Relaxed structures from a DFT study of interstitial H near the interface of amorphous HfO2 on amorphous InGaZn4O7

They can include metastable forms and reference structures, such as a clean host or a free molecule. Learned potentials proposed many of the starting structures, and made any amorphous part.

A periodic cell (Ga11HHf40In11O157Zn44, charge -1), relaxed in HSE06:
264
Lattice="11 0 0 0 11 0 0 0 26.5684" pbc="T T T"
O 4.334 8.595 0.152
O 2.871 6.512 0.638
O 10.914 7.146 0.592
In 1.53 2.541 0.761
O 6.724 8.978 0.934
O 9.674 9.534 0.934
Zn 0.131 10.824 1.035
Zn 7.309 7.114 1.135
O 6.123 5.555 1.312
Zn 5.889 1.767 1.356
O 1.317 4.473 1.402
Zn 2.795 8.376 1.436
O 1.791 9.963 1.571
In 7.94 10.517 1.592
O 5.121 10.965 1.562
Zn 4.377 6.076 1.929
O 10.897 1.623 1.977
Zn 3.278 0.058 2.171
Zn 10.151 7.975 2.206
O 7.834 1.425 2.332
O 2.646 1.895 2.405
Zn 5.5 9.152 2.542
O 5.462 3.188 2.572
O 8.92 4.126 2.65
Ga 9.329 2.363 2.733
Zn 6.937 4.375 2.665
O 8.424 7.24 2.793
O 4.191 7.818 2.879
Zn 1.496 5.162 3.154
O 3.476 5.409 3.578
O 7.042 9.937 3.586
Zn 1.009 1.855 3.671
In 3.775 3.213 3.68
O 0.142 6.485 3.661
O 10.267 9.155 3.942
O 3.989 10.601 4.025
In 9.077 5.692 4.105
Zn 5.799 0.251 4.37
O 1.764 3.526 4.391
Zn 8.222 8.664 4.437
O 10.002 1.879 4.47
O 7.132 4.875 4.587
Ga 3.62 7.032 4.6
O 2.195 8.352 4.597
Zn 10.166 10.944 4.724
Ga 0.418 7.933 4.774
O 5.039 2.087 5.017
O 1.298 0.308 5.082
Ga 2.75 10.025 5.174
Zn 6.411 3.359 5.458
O 8.317 7.179 5.672
O 5.078 7.389 5.674
O 10.085 4.953 5.844
Zn 1.085 4.676 5.865
Zn 6.567 6.152 6.043
Zn 9.614 3.051 6.07
O 8.94 10.423 6.121
O 2.429 6.09 6.201
O 6.055 10.841 6.362
Ga 1.231 1.336 6.642
O 0.119 7.92 6.581
Zn 4.72 1.292 6.743
O 7.821 2.419 6.706
Zn 5.405 8.975 6.747
O 5.456 4.543 6.847
O 0.512 2.984 6.891
O 3.327 9.481 6.878
Ga 7.715 0.508 6.957
In 9.517 6.557 7.324
O 2.902 1.103 7.389
Zn 3.779 5.297 7.38
Zn 10.219 9.568 7.376
Zn 2.045 7.675 7.521
O 0.166 0.294 7.721
O 7.727 5.519 8.004
O 6.405 8.33 8.347
O 5.34 2.034 8.426
In 6.674 3.666 8.386
Ga 2.717 10.442 8.472
Zn 0.726 3.879 8.683
O 10.758 5.561 8.726
O 7.77 0.269 8.758
O 2.705 4.114 8.752
O 3.563 6.896 8.766
O 9.433 8.388 8.752
O 1.503 9.083 8.834
Zn 3.404 2.34 9.165
Ga 0.319 0.92 9.456
Zn 4.707 8.334 9.46
In 6.843 6.468 9.619
O 4.25 10.219 9.583
Zn 5.73 0.64 9.726
O 2.119 0.766 9.831
O 10.809 2.605 9.824
In 7.737 9.364 9.803
O 5.462 4.886 9.968
In 3.411 5.477 10.297
In 10.98 8.935 10.291
Zn 8.338 1.333 10.439
O 7.475 3.113 10.366
O 10.188 10.877 10.399
Ga 10.359 5.902 10.461
O 4.293 1.935 10.907
O 8.515 6.106 10.889
O 6.116 7.985 10.863
O 0.567 7.131 11.063
O 6.965 10.977 11.098
Zn 5.672 3.314 11.292
O 8.983 8.871 11.489
In 3.395 10.909 11.512
Zn 8.492 4.255 11.644
O 10.51 4.569 11.745
Zn 10.878 2.648 11.784
O 2.531 4.399 11.823
O 1.655 9.78 11.928
O 3.773 6.901 11.967
Zn 2.09 7.917 12.196
O 9.184 1.598 12.293
Zn 9.501 10.607 12.268
Zn 2.893 2.582 12.372
Zn 8.362 7.392 12.568
Ga 5.21 7.929 12.614
O 4.777 9.734 12.626
O 1.119 1.869 12.999
Zn 6.48 10.726 12.961
O 5.213 3.914 13.076
Zn 3.597 5.172 13.243
Zn 0.344 5.567 13.216
O 3.75 1.009 13.356
O 6.603 6.989 13.404
O 8.219 4.074 13.551
Zn 1.137 10.838 13.73
O 6.648 1.552 13.784
O 1.453 7.067 13.786
Ga 8.36 2.253 13.863
O 9.642 6.665 13.902
O 10.275 9.978 13.909
Zn 6.501 5.024 13.994
O 7.322 9.566 14.29
Zn 10.875 8.156 14.386
Hf 4.894 2.194 14.608
O 3.037 3.192 14.65
O 10.929 4.242 14.689
O 4.628 8.193 14.731
Zn 4.099 10.174 14.659
O 2.219 9.632 14.885
Hf 1.17 2.666 15.009
O 3.413 5.737 14.994
O 9.364 1.528 15.224
Hf 9.308 5.275 15.422
Hf 2.673 7.567 15.549
Hf 6.605 7.851 15.546
Hf 8.852 10.302 15.457
O 1.09 0.83 15.59
O 7.335 5.889 15.571
O 4.798 0.659 15.943
O 5.294 3.763 15.891
O 8.219 3.775 16.245
O 0.71 7.797 16.161
O 8.571 8.344 16.184
O 7.6 0.424 16.608
Hf 3.427 4.572 16.64
O 10.407 9.952 16.659
O 1.751 3.383 16.865
Hf 1.468 10.276 16.913
O 5.613 6.618 17.033
O 5.971 9.139 17.012
O 3.09 8.954 17.114
Hf 8.709 2.093 17.231
O 9.82 6.018 17.198
O 3.018 6.436 17.323
Hf 6.583 4.727 17.353
Hf 10.245 8.007 17.525
Hf 5.824 0.054 17.651
O 1.907 0.782 18.134
O 10.158 3.502 18.139
Hf 4.53 7.895 18.144
O 10.068 1.006 18.327
O 7.155 2.816 18.294
O 4.668 4.303 18.314
Hf 0.838 2.367 18.576
O 0.665 9.199 18.587
O 7.658 5.715 18.733
O 4.654 9.93 18.932
O 7.342 0.241 19.084
O 8.951 8.677 19.052
O 5.016 1.548 19.207
Hf 9.48 5.12 19.238
O 2.08 3.889 19.402
O 0.244 6.715 19.385
Hf 9.208 10.689 19.626
H 3.698 6.906 19.695
O 5.822 7.641 19.812
Hf 4.043 3.303 20.004
Hf 7.035 2.014 20.293
O 8.51 3.619 20.4
Hf 7.699 7.81 20.418
Hf 4.247 0.005 20.518
O 0.41 1.991 20.544
Hf 1.55 5.562 20.469
Hf 0.958 8.819 20.479
O 2.3 10.333 20.675
O 8.797 1.148 20.907
O 10.75 4.645 20.903
O 8.851 6.349 21.021
O 10.725 10.339 21.043
O 3.185 1.735 21.054
O 5.75 3.453 21.074
O 2.32 7.525 21.254
O 3.375 4.875 21.386
O 8.229 9.591 21.36
O 5.999 0.573 21.477
Hf 4.588 7.341 21.536
Hf 9.819 2.749 21.633
O 4.65 9.416 21.789
Hf 1.474 0.819 21.857
O 10.81 7.889 22.096
O 6.64 8.006 22.242
O 5.697 5.877 22.525
O 1.196 5.697 22.552
Hf 10.009 5.931 22.642
O 7.726 2.551 22.723
Hf 6.472 10.05 22.711
O 1.487 2.978 22.86
Hf 9.864 9.852 22.928
O 10.717 1.069 23.044
Hf 6.386 4.076 22.968
O 1.278 9.692 23.006
O 10.118 3.899 23.313
Hf 2.729 4.391 23.283
Hf 1.576 7.626 23.344
O 3.641 7.372 23.388
O 8.145 5.472 23.547
O 4.52 3.408 23.625
O 8.186 10.84 23.626
O 2.514 0.79 23.673
O 8.827 8.195 23.796
Hf 7.005 7.107 24.111
O 5.64 0.585 24.272
Hf 0.29 2.477 24.535
O 10.933 6.747 24.555
O 5.994 8.919 24.55
Hf 7.642 1.487 24.654
Hf 4.004 1.781 24.848
O 2.424 5.696 24.844
O 10.641 9.76 24.886
Hf 1.736 10.403 24.935
O 7.032 3.543 25.007
Zn 8.961 4.144 25.013
O 9.39 2.086 25.246
O 5.53 6.086 25.221
O 2.111 8.432 25.192
O 2.277 2.978 25.342
Hf 3.862 7.176 25.432
Hf 9.8 8.101 25.681
O 3.559 0.009 25.839
O 10.866 4.144 25.78
O 8.12 7.035 25.937
O 0.815 0.937 26.025
Hf 5.472 10.166 26.12
Zn 5.78 4.384 26.285
O 7.14 0.462 26.385
O 4.897 2.621 26.418
Hf 1.022 5.691 26.369

A periodic cell (Ga11Hf40In11O157Zn44), relaxed in r2SCAN:
263
Lattice="11 0 0 0 11 0 0 0 26.5684" pbc="T T T"
O 4.366 8.599 0.154
O 10.905 7.102 0.561
O 2.917 6.477 0.684
In 1.461 2.494 0.849
O 6.756 8.958 0.918
O 9.702 9.49 0.863
Zn 7.324 7.098 1.123
Zn 0.16 10.761 1.058
O 6.164 5.533 1.317
Zn 5.899 1.774 1.425
O 1.286 4.455 1.493
Zn 2.845 8.356 1.486
O 5.153 10.963 1.529
O 1.837 9.942 1.57
In 7.979 10.498 1.587
O 10.861 1.553 2.024
Zn 4.418 6.01 1.969
Zn 3.318 0.043 2.175
Zn 10.156 7.929 2.186
O 7.802 1.426 2.317
O 2.629 1.848 2.474
Zn 5.532 9.13 2.522
O 5.42 3.217 2.59
O 8.913 4.111 2.667
Zn 6.936 4.355 2.689
Ga 9.304 2.344 2.774
O 8.419 7.242 2.783
O 4.241 7.784 2.887
Zn 1.48 5.159 3.234
O 3.462 5.396 3.608
O 0.123 6.496 3.647
O 7.054 9.94 3.581
Zn 0.992 1.823 3.718
In 3.747 3.196 3.734
O 10.264 9.161 3.906
O 4.009 10.565 4.018
In 9.061 5.697 4.117
Zn 5.808 0.236 4.375
O 1.733 3.503 4.447
O 9.97 1.863 4.513
Zn 8.218 8.68 4.465
O 7.114 4.864 4.615
Ga 3.625 7.019 4.615
O 2.202 8.339 4.571
Zn 10.156 10.925 4.727
Ga 0.414 7.946 4.759
O 5.041 2.045 5.031
O 1.283 0.282 5.093
Ga 2.752 10.014 5.17
Zn 6.388 3.342 5.456
O 8.302 7.182 5.67
O 5.072 7.358 5.704
Zn 1.067 4.671 5.918
O 10.072 4.948 5.86
Zn 9.581 3.055 6.103
Zn 6.557 6.128 6.089
O 8.919 10.366 6.113
O 2.407 6.08 6.232
O 6.035 10.831 6.374
Ga 1.2 1.337 6.645
O 0.117 7.922 6.568
O 7.79 2.401 6.723
Zn 5.402 8.97 6.713
Zn 4.694 1.281 6.765
Ga 7.715 0.483 6.939
O 0.475 2.982 6.923
O 5.386 4.485 6.856
O 3.317 9.471 6.88
In 9.501 6.562 7.328
O 2.872 1.109 7.397
Zn 3.743 5.279 7.434
Zn 10.236 9.55 7.387
Zn 2.015 7.658 7.526
O 0.113 0.296 7.711
O 7.672 5.495 7.95
O 6.397 8.322 8.306
In 6.617 3.627 8.394
O 5.259 1.998 8.493
Ga 2.686 10.44 8.466
Zn 0.667 3.871 8.716
O 10.727 5.565 8.742
O 7.729 0.258 8.753
O 2.638 4.119 8.825
O 3.519 6.886 8.788
O 9.44 8.365 8.758
O 1.471 9.076 8.824
Zn 3.339 2.335 9.205
Zn 4.675 8.338 9.379
Ga 0.261 0.911 9.452
Zn 5.762 0.531 9.63
In 6.788 6.433 9.579
O 4.222 10.222 9.585
O 2.067 0.749 9.833
O 10.718 2.589 9.823
In 7.75 9.331 9.789
O 5.375 4.881 9.986
In 0 8.924 10.343
Zn 8.284 1.331 10.447
O 7.408 3.107 10.384
In 3.301 5.495 10.374
O 10.132 10.856 10.391
Ga 10.319 5.906 10.481
O 6.092 7.983 10.795
O 8.46 6.108 10.881
O 4.111 2.054 11.025
O 0.58 7.088 11.108
O 6.911 10.96 11.096
Zn 5.609 3.327 11.313
O 8.963 8.851 11.5
In 3.353 10.942 11.529
Zn 8.444 4.252 11.636
O 10.447 4.544 11.74
Zn 10.804 2.622 11.783
O 1.608 9.764 11.934
O 2.317 4.542 11.985
O 3.741 6.867 12.036
O 9.114 1.583 12.295
Zn 2.099 7.939 12.277
Zn 9.441 10.606 12.258
Zn 2.781 2.638 12.393
Ga 5.215 7.915 12.469
Zn 8.338 7.379 12.568
O 4.715 9.67 12.6
Zn 6.372 10.754 12.95
O 1.054 1.805 12.97
O 5.177 3.975 13.099
Zn 0.582 5.462 13.091
O 3.751 0.882 13.449
Zn 3.564 5.167 13.396
O 6.537 7.026 13.399
O 8.2 4.088 13.555
Zn 1.081 10.83 13.727
O 6.577 1.59 13.77
Ga 8.305 2.26 13.87
O 9.592 6.68 13.89
O 1.438 7.075 13.854
O 10.231 9.964 13.892
Zn 6.48 5.049 13.972
O 7.214 9.588 14.261
O 2.986 3.166 14.419
Zn 10.829 8.127 14.37
Hf 4.836 2.21 14.644
O 10.952 4.261 14.63
Zn 4.023 10.197 14.65
O 4.505 8.23 14.9
O 2.14 9.638 14.933
Hf 1.155 2.678 14.977
O 9.358 1.544 15.201
O 3.282 5.717 15.172
Hf 9.3 5.256 15.334
Hf 8.77 10.339 15.379
O 7.298 5.889 15.542
Hf 6.532 7.854 15.5
O 1.036 0.85 15.599
Hf 2.603 7.601 15.638
O 4.748 0.731 16.026
O 5.193 3.784 15.973
O 8.476 8.362 16.123
O 8.209 3.77 16.239
O 0.644 7.89 16.227
O 7.53 0.504 16.511
O 10.261 9.999 16.64
O 1.815 3.363 16.813
Hf 3.42 4.649 16.866
Hf 1.335 10.304 16.912
O 5.6 6.651 17.038
O 5.929 9.185 16.992
O 9.761 6.026 17.132
Hf 8.706 2.084 17.249
O 2.95 9.014 17.25
Hf 6.61 4.773 17.351
Hf 10.07 8.034 17.47
Hf 5.848 0.134 17.648
O 3.02 6.505 17.561
O 1.92 0.765 18.127
O 10.208 3.541 18.121
Hf 4.548 8.034 18.091
O 10.149 1.048 18.303
O 7.21 2.92 18.338
O 4.782 4.374 18.42
Hf 0.881 2.367 18.542
O 0.32 9.358 18.677
O 7.667 5.851 18.791
O 8.726 8.682 18.938
O 7.504 0.363 18.975
O 4.802 9.935 18.991
O 5.073 1.555 19.205
Hf 9.529 5.141 19.213
O 2.205 3.911 19.294
O 0.231 6.732 19.321
Hf 9.34 10.627 19.57
O 5.555 7.43 19.812
Hf 4.142 3.303 20.034
Hf 7.163 2.021 20.309
Hf 1.638 5.596 20.326
Hf 7.602 7.68 20.276
O 8.588 3.65 20.419
Hf 1.069 8.787 20.398
Hf 4.325 0.018 20.546
O 0.557 2.033 20.544
O 2.676 7.482 20.574
O 2.372 10.323 20.572
O 8.934 1.123 20.866
O 10.835 4.674 20.858
O 8.918 6.428 20.986
O 3.268 1.724 21.121
O 5.837 3.446 21.1
O 10.843 10.349 21.068
O 3.518 5.005 21.249
O 8.289 9.522 21.294
O 6.119 0.537 21.432
Hf 9.931 2.744 21.623
Hf 4.622 7.358 21.651
Hf 1.541 0.753 21.828
O 4.657 9.442 21.865
O 6.645 7.971 22.15
O 10.934 7.959 22.06
O 1.337 5.894 22.403
Hf 10.085 5.923 22.577
O 7.806 2.521 22.688
O 5.684 5.873 22.654
Hf 6.535 10.027 22.692
Hf 9.829 9.832 22.832
O 10.81 1.149 22.972
O 1.687 3.241 22.966
Hf 6.495 4.056 22.981
O 1.615 9.692 22.993
Hf 2.936 4.643 23.2
O 10.233 3.938 23.275
O 3.511 7.276 23.366
O 8.191 5.455 23.465
Hf 1.487 7.7 23.492
O 8.234 10.836 23.585
O 4.596 3.452 23.652
O 8.828 8.173 23.739
O 2.369 0.973 23.756
Hf 7.034 7.069 24.09
O 5.686 0.581 24.242
Hf 0.492 2.466 24.506
O 10.914 6.696 24.518
O 6.019 8.882 24.504
Hf 7.717 1.476 24.662
O 10.742 9.634 24.714
Hf 4.037 1.85 24.868
O 2.422 5.662 24.899
O 7.142 3.551 24.996
Zn 9.086 4.092 24.971
Hf 1.807 10.423 24.97
O 9.503 2.057 25.137
O 5.541 6.094 25.261
O 2.107 8.412 25.303
Hf 3.862 7.155 25.49
O 2.36 2.898 25.574
Hf 9.803 8.083 25.655
O 10.941 4.08 25.793
O 3.62 10.998 25.777
O 8.13 7.006 25.905
O 0.796 0.856 26.044
Hf 5.526 10.163 26.079
O 7.244 0.381 26.333
Zn 5.869 4.382 26.281
O 5.06 2.588 26.4
Hf 1.054 5.626 26.44
